Relaxed surfaces of AlCFe3 (Pm-3m)

Miller indices refer to the conventional cell with roughly a = 3.7 Å. A slab's termination, or an adsorbate's site, needn't be the most stable one. Unless it was free, the lattice is the bulk crystal's, which may come from another functional.

A (100) slab (6 Al, 6 C and 18 Fe atoms, net moment 12.4 μB), relaxed in PBEsol with the first 10 atoms held:
30
Lattice="5.2198 0 0 0 5.2198 0 0 0 23.3801" pbc="T T F"
Al 0 0 10.766
Fe 2.61 0 10.766
Fe 0 2.61 10.766
Al 2.61 2.61 10.766
C 2.61 0 12.614
Fe 1.306 1.304 12.614
Fe 3.913 1.304 12.614
C 0 2.61 12.614
Fe 1.306 3.916 12.614
Fe 3.913 3.916 12.614
Fe 2.61 0 7.058
Fe 0 2.61 7.068
Al 0 0 7.195
Al 2.61 2.61 7.195
C 2.61 0 8.868
C 0 2.61 8.87
Fe 1.305 1.304 8.974
Fe 3.914 1.304 8.974
Fe 1.305 3.915 8.974
Fe 3.914 3.915 8.974
Al 0 0 14.386
Al 2.61 2.61 14.386
Fe 2.61 0 14.502
Fe 0 2.61 14.502
Fe 1.304 1.306 16.17
Fe 3.916 1.306 16.17
Fe 1.304 3.914 16.17
Fe 3.916 3.914 16.17
C 2.61 0 16.493
C 0 2.61 16.508

A (111) slab (10 Al, 10 C and 30 Fe atoms, net moment 29.9 μB), relaxed in PBEsol:
50
Lattice="5.2198 0 0 0 9.0493 0 0 0 24.7998" pbc="T T F"
C 2.61 1.487 7.082
Fe 1.346 0.844 8.135
Fe 3.874 0.844 8.135
Fe 2.61 2.985 8.093
Al 0 3.059 8.114
Al 2.61 7.544 8.109
Fe 1.179 5.342 8.242
Fe 4.041 5.342 8.242
Fe 0 7.437 8.229
C 2.61 4.565 9.102
C 0 9.027 9.1
Fe 1.303 8.302 10.231
Fe 3.917 8.302 10.231
Fe 0 1.489 10.256
Al 2.61 1.484 10.278
Fe 1.341 3.782 10.261
Fe 3.879 3.782 10.261
Fe 2.61 6.025 10.273
Al 0 6.073 10.369
C 0 3.017 11.306
C 2.61 7.559 11.314
Fe 2.61 0.018 12.397
Fe 1.305 2.265 12.398
Fe 3.915 2.265 12.398
Fe 0 4.522 12.399
Al 2.61 4.556 12.402
Fe 1.306 6.807 12.405
Fe 3.914 6.807 12.405
Al 0 9.034 12.357
C 2.61 1.517 13.49
C 0 6.042 13.478
Al 2.61 7.539 14.45
Fe 1.267 0.753 14.543
Fe 3.953 0.753 14.543
Al 0 3.032 14.513
Fe 2.61 3.063 14.529
Fe 1.321 5.271 14.533
Fe 3.899 5.271 14.533
Fe 0 7.577 14.532
C 2.61 4.576 15.682
C 0 9.036 15.704
Fe 1.274 3.699 16.646
Fe 3.946 3.699 16.646
Fe 1.418 8.22 16.6
Fe 3.802 8.22 16.6
Al 2.61 1.486 16.686
Fe 0 1.576 16.695
Al 0 6.022 16.703
Fe 2.61 6.16 16.665
C 0 3.094 17.704

A (110) slab (8 Al, 8 C and 24 Fe atoms, net moment 22.4 μB), relaxed in PBEsol:
40
Lattice="5.2198 0 0 0 7.3921 0 0 0 24.5796" pbc="T T F"
Fe 1.113 5.544 7.261
Fe 4.107 5.544 7.261
C 2.61 1.848 8.236
C 2.61 5.544 8.325
Al 0 0.073 8.437
Al 0 3.624 8.437
Fe 2.61 0.041 8.497
Fe 2.61 3.655 8.497
Fe 1.326 1.848 9.627
Fe 3.894 1.848 9.627
Fe 1.326 5.544 9.706
Fe 3.894 5.544 9.706
C 0 1.848 10.941
Fe 0 0.005 10.988
Al 2.61 0.002 11.021
Fe 0 3.691 10.988
Al 2.61 3.694 11.021
C 0 5.544 10.996
Fe 1.303 1.848 12.264
Fe 3.917 1.848 12.264
Fe 1.306 5.544 12.31
Fe 3.914 5.544 12.31
Al 0 3.703 13.545
Al 0 7.385 13.545
C 2.61 1.848 13.585
Fe 2.61 3.7 13.585
C 2.61 5.544 13.637
Fe 2.61 7.388 13.585
Fe 1.265 1.848 14.866
Fe 3.954 1.848 14.866
Fe 1.279 5.544 14.947
Fe 3.941 5.544 14.947
Fe 0 3.736 16.094
Fe 0 7.352 16.094
Al 2.61 3.769 16.16
Al 2.61 7.319 16.16
C 0 1.848 16.273
C 0 5.544 16.352
Fe 1.492 1.848 17.344
Fe 3.727 1.848 17.344

A (310) slab (10 Al, 10 C and 30 Fe atoms, net moment 14.5 μB), relaxed in PBEsol with the first 20 atoms held:
50
Lattice="3.696 0 0 0 11.6719 0 0 0 26.3973" pbc="T T F"
Fe 0 4.669 11.157
C 1.848 4.669 11.157
Al 0 10.505 11.157
Fe 1.848 0.584 11.739
Fe 1.848 6.421 11.741
Al 0 2.334 12.324
Fe 0 8.17 12.324
C 1.848 8.17 12.324
Fe 1.848 4.085 12.91
Fe 1.848 9.919 12.907
Fe 0 0 13.491
C 1.848 0 13.491
Al 0 5.836 13.491
Fe 1.848 1.753 14.076
Fe 1.848 7.587 14.073
Fe 0 3.502 14.659
C 1.848 3.502 14.659
Al 0 9.337 14.659
Fe 1.848 5.25 15.242
Fe 1.848 11.088 15.244
Fe 1.848 10.537 7.223
Al 0 0.341 7.729
Fe 1.848 1.86 8.279
Fe 1.848 7.4 8.488
C 1.848 9.27 8.578
Al 0 3.479 8.846
Fe 0 9.399 8.802
Fe 1.848 5.172 9.373
Fe 1.848 11.041 9.47
C 1.848 1.171 9.944
Al 0 6.909 10.041
Fe 0 1.186 10.088
Fe 1.848 8.744 10.498
Fe 1.848 2.895 10.63
Al 0 1.161 15.755
Fe 0 7.003 15.76
C 1.848 7.024 15.838
Fe 1.848 2.896 16.431
Fe 1.848 8.811 16.388
Al 0 4.714 16.896
Fe 0 10.513 16.906
C 1.848 10.525 17.149
Fe 1.848 0.668 17.455
Fe 1.848 6.482 17.622
Al 0 8.149 17.925
Fe 0 2.397 18.051
C 1.848 2.281 18.335
Fe 1.848 4.121 18.581
Fe 0 5.871 19.116
C 1.848 5.759 19.368
